Relaxed crystal structures

CaZnFe2O6 (R3), relaxed in r2SCAN:
{"group": "R3", "cell": {"a": 5.161, "c": 13.189}, "sites": [["Ca", "3a", 0, 0, 0.768], ["Zn", "3a", 0, 0, 0.2849], ["Fe", "3a", 0, 0, 0.0048], ["Fe", "3a", 0, 0, 0.5099], ["O", "9b", 0.1014, 0.3326, 0.0805], ["O", "9b", 0.6537, 0.9445, 0.5849]]}

CaMn2OsO6 (P1), relaxed in r2SCAN:
{"group": "P1", "cell": {"a": 5.63, "b": 5.774, "c": 5.583, "alpha": 56.5, "beta": 55.97, "gamma": 54.49}, "sites": [["Ca", "1a", 0.772, 0.772, 0.772], ["Mn", "1a", 0.3011, 0.2983, 0.2924], ["Mn", "1a", 0.5093, 0.505, 0.4989], ["Os", "1a", -0.0136, -0.0195, -0.0138], ["O", "1a", 0.1141, 0.3221, 0.7023], ["O", "1a", 0.6937, 0.1378, 0.333], ["O", "1a", 0.3236, 0.7224, 0.1412], ["O", "1a", 0.2097, 0.8756, 0.6167], ["O", "1a", 0.5818, 0.2108, 0.9057], ["O", "1a", 0.9043, 0.5947, 0.2134]]}

Ca3CoFe8O16 (R3m), relaxed in r2SCAN:
{"group": "R3m", "cell": {"a": 6.145, "c": 30.123}, "sites": [["Ca", "3a", 0, 0, 0.1875], ["Ca", "3a", 0, 0, 0.813], ["Ca", "3a", 0, 0, 0.3136], ["Co", "3a", 0, 0, 0.6888], ["Fe", "3a", 0, 0, 0.0009], ["Fe", "3a", 0, 0, 0.5022], ["Fe", "9b", 0.5, 0.5, 0.2527], ["Fe", "9b", 0.5019, 0.4981, 0.75], ["O", "3a", 0, 0, 0.1141], ["O", "3a", 0, 0, 0.8852], ["O", "3a", 0, 0, 0.624], ["O", "3a", 0, 0, 0.3848], ["O", "9b", 0.8451, 0.1549, 0.0435], ["O", "9b", 0.142, 0.858, 0.9567], ["O", "9b", 0.857, 0.143, 0.5477], ["O", "9b", 0.141, 0.859, 0.4572]]}

Ca3NiMn6O16 (Cm), relaxed in r2SCAN:
{"group": "Im", "cell": {"a": 10.941, "b": 5.767, "c": 9.832, "beta": 109.29}, "sites": [["Ni", "2a", 0.3249, 0, 0.1869], ["Ca", "2a", 0.2748, 0, 0.6651], ["Ca", "2a", 0.7264, 0, 0.3371], ["Ca", "2a", 0.7242, 0, 0.8277], ["Mn", "2a", -0.0002, 0, 0.249], ["Mn", "2a", 0.0007, 0, 0.75], ["Mn", "4b", 0.0031, 0.2585, 0.0027], ["Mn", "4b", -0.0013, 0.2583, 0.5013], ["O", "4b", 0.0992, 0.2208, 0.195], ["O", "4b", 0.1, 0.2238, 0.6963], ["O", "4b", 0.3975, 0.2672, 0.3006], ["O", "4b", 0.3988, 0.2746, 0.8069], ["O", "2a", 0.0947, 0, 0.451], ["O", "2a", 0.0956, 0, 0.9495], ["O", "2a", 0.902, 0, 0.0479], ["O", "2a", 0.9031, 0, 0.5504], ["O", "2a", 0.3941, 0, 0.0315], ["O", "2a", 0.4003, 0, 0.5254], ["O", "2a", 0.6051, 0, 0.4814], ["O", "2a", 0.6006, 0, 0.9781]]}

Ca4Cu2Mn9O24 (Cm), relaxed in r2SCAN:
{"group": "Cm", "cell": {"a": 10.731, "b": 17.225, "c": 4.942, "beta": 109.38}, "sites": [["Cu", "4b", 0.2686, 0.3332, 0.4485], ["Ca", "2a", 0.2713, 0, 0.3249], ["Ca", "2a", 0.7225, 0, 0.6655], ["Ca", "4b", 0.7252, 0.3338, 0.6751], ["Mn", "2a", -0.008, 0, 0.4985], ["Mn", "4b", -0.0008, 0.3304, 0.4996], ["Mn", "4b", -0.0078, 0.0877, 0.0077], ["Mn", "4b", 0.002, 0.2454, 0.0046], ["Mn", "4b", 0.0054, 0.418, -0.0007], ["O", "4b", 0.0958, 0.0737, 0.3961], ["O", "4b", 0.1129, 0.261, 0.3911], ["O", "4b", 0.1103, 0.4026, 0.3903], ["O", "4b", 0.4011, 0.0932, 0.6082], ["O", "4b", 0.3967, 0.2476, 0.6078], ["O", "4b", 0.3886, 0.4206, 0.6109], ["O", "2a", 0.0882, 0, 0.8973], ["O", "4b", 0.0968, 0.3312, 0.892], ["O", "2a", 0.8953, 0, 0.102], ["O", "4b", 0.9045, 0.3333, 0.0987], ["O", "2a", 0.4023, 0, 0.0494], ["O", "4b", 0.3962, 0.3309, 0.0664], ["O", "2a", 0.6071, 0, 0.9621], ["O", "4b", 0.6037, 0.3362, 0.9666]]}

Ca3CoMn6O16 (Cm), relaxed in r2SCAN:
{"group": "Im", "cell": {"a": 10.744, "b": 5.79, "c": 9.806, "beta": 108.72}, "sites": [["Co", "2a", 0.2897, 0, 0.1839], ["Ca", "2a", 0.2742, 0, 0.6664], ["Ca", "2a", 0.7259, 0, 0.3294], ["Ca", "2a", 0.7241, 0, 0.832], ["Mn", "2a", 0.005, 0, 0.25], ["Mn", "2a", -0.0042, 0, 0.7478], ["Mn", "4b", 0.0042, 0.2588, -0.0009], ["Mn", "4b", -0.0041, 0.2597, 0.5023], ["O", "4b", 0.1119, 0.2138, 0.1913], ["O", "4b", 0.098, 0.2226, 0.6948], ["O", "4b", 0.394, 0.2667, 0.3015], ["O", "4b", 0.4022, 0.2742, 0.8049], ["O", "2a", 0.0969, 0, 0.451], ["O", "2a", 0.097, 0, 0.9454], ["O", "2a", 0.9049, 0, 0.0504], ["O", "2a", 0.8986, 0, 0.5484], ["O", "2a", 0.3896, 0, 0.0346], ["O", "2a", 0.4042, 0, 0.53], ["O", "2a", 0.6055, 0, 0.4749], ["O", "2a", 0.6006, 0, 0.9813]]}

Ca3MnFe2O8 (Pmn21), relaxed in r2SCAN:
{"group": "Pmn2_1", "cell": {"a": 22.106, "b": 5.476, "c": 5.356}, "sites": [["Ca", "4b", 0.0959, 0.7742, 0.478], ["Ca", "4b", 0.0961, 0.2228, 0.9799], ["Ca", "4b", 0.2501, 0.7648, 0.5127], ["Fe", "4b", 0.1663, 0.7384, -0.0048], ["Mn", "4b", 0.1655, 0.2587, 0.4956], ["Fe", "2a", 0, 0.6818, 0.9386], ["Fe", "2a", 0, 0.3155, 0.4387], ["O", "2a", 0, 0.6282, 0.5882], ["O", "2a", 0, 0.3691, 0.0904], ["O", "4b", 0.0735, 0.8166, 0.0172], ["O", "4b", 0.0749, 0.1821, 0.5158], ["O", "4b", 0.1754, 0.9988, 0.2593], ["O", "4b", 0.1757, 0.0164, 0.7502], ["O", "4b", 0.1511, 0.5078, 0.7285], ["O", "4b", 0.1508, 0.4817, 0.2385], ["O", "4b", 0.2525, 0.6748, 0.9889]]}

CaMnTc2O6 (R3), relaxed in r2SCAN:
{"group": "R3", "cell": {"a": 5.391, "c": 13.585}, "sites": [["Ca", "3a", 0, 0, 0.775], ["Mn", "3a", 0, 0, 0.285], ["Tc", "3a", 0, 0, 0.0048], ["Tc", "3a", 0, 0, 0.5052], ["O", "9b", 0.0833, 0.3443, 0.0812], ["O", "9b", 0.6612, 0.9485, 0.5836]]}

Ca5Mn3Tc8O24 (R3), relaxed in r2SCAN:
{"group": "R3", "cell": {"a": 10.873, "c": 13.425}, "sites": [["Ca", "3a", 0, 0, 0.775], ["Ca", "9b", 0.4997, 0.0042, 0.7711], ["Ca", "3a", 0, 0, 0.2635], ["Mn", "9b", 0.4965, -0.0038, 0.2856], ["Tc", "3a", 0, 0, 0.0104], ["Tc", "9b", 0.5014, 0.0026, 0.0063], ["Tc", "3a", 0, 0, 0.5038], ["Tc", "9b", 0.4975, -0.0043, 0.5088], ["O", "9b", 0.9632, 0.8343, 0.0941], ["O", "9b", 0.4576, 0.8295, 0.0811], ["O", "9b", 0.9543, 0.3256, 0.0824], ["O", "9b", 0.4587, 0.3273, 0.0837], ["O", "9b", 0.1667, 0.0266, 0.5842], ["O", "9b", 0.6663, 0.023, 0.5887], ["O", "9b", 0.173, 0.526, 0.5879], ["O", "9b", 0.6691, 0.5435, 0.5873]]}

CaMnTc2O6 (R3), relaxed in HSE06:
{"group": "R3", "cell": {"a": 5.31, "c": 14.714}, "sites": [["Ca", "3a", 0, 0, 0.638], ["Mn", "3a", 0, 0, 0.3676], ["Tc", "3a", 0, 0, 0.161], ["Tc", "3a", 0, 0, 0.8433], ["O", "9b", 0.3155, 0.0469, 0.2455], ["O", "9b", 0.6848, 0.9911, 0.7614]]}

Ca9Mn7Tc16O48 (R3), relaxed in r2SCAN:
{"group": "R3", "cell": {"a": 10.827, "c": 27.011}, "sites": [["Ca", "3a", 0, 0, 0.3868], ["Ca", "9b", 0.5004, -0.003, 0.3875], ["Ca", "3a", 0, 0, 0.8887], ["Ca", "9b", 0.4997, -0.0009, 0.8866], ["Ca", "3a", 0, 0, 0.1329], ["Mn", "9b", 0.4998, 0.0007, 0.1436], ["Mn", "3a", 0, 0, 0.6431], ["Mn", "9b", 0.503, 0.0026, 0.6423], ["Tc", "3a", 0, 0, 0.0048], ["Tc", "9b", 0.4993, -0.0002, 0.0027], ["Tc", "3a", 0, 0, 0.5034], ["Tc", "9b", 0.4995, -0.0023, 0.5036], ["Tc", "3a", 0, 0, 0.2517], ["Tc", "9b", 0.5003, 0.0004, 0.2541], ["Tc", "3a", 0, 0, 0.7537], ["Tc", "9b", 0.5023, 0.0038, 0.7535], ["O", "9b", 0.0375, 0.1658, 0.0462], ["O", "9b", 0.5421, 0.171, 0.0416], ["O", "9b", 0.0442, 0.6745, 0.0399], ["O", "9b", 0.5418, 0.6721, 0.0409], ["O", "9b", 0.0417, 0.1727, 0.5417], ["O", "9b", 0.5419, 0.1716, 0.5403], ["O", "9b", 0.0425, 0.6715, 0.5429], ["O", "9b", 0.5414, 0.6729, 0.5422], ["O", "9b", 0.3307, 0.4747, 0.2929], ["O", "9b", 0.8304, 0.4743, 0.2943], ["O", "9b", 0.3318, 0.9761, 0.2931], ["O", "9b", 0.8303, 0.9723, 0.2915], ["O", "9b", 0.3307, 0.4561, 0.7932], ["O", "9b", 0.8271, 0.4738, 0.792], ["O", "9b", 0.3317, 0.9744, 0.7933], ["O", "9b", 0.8339, 0.9759, 0.7933]]}
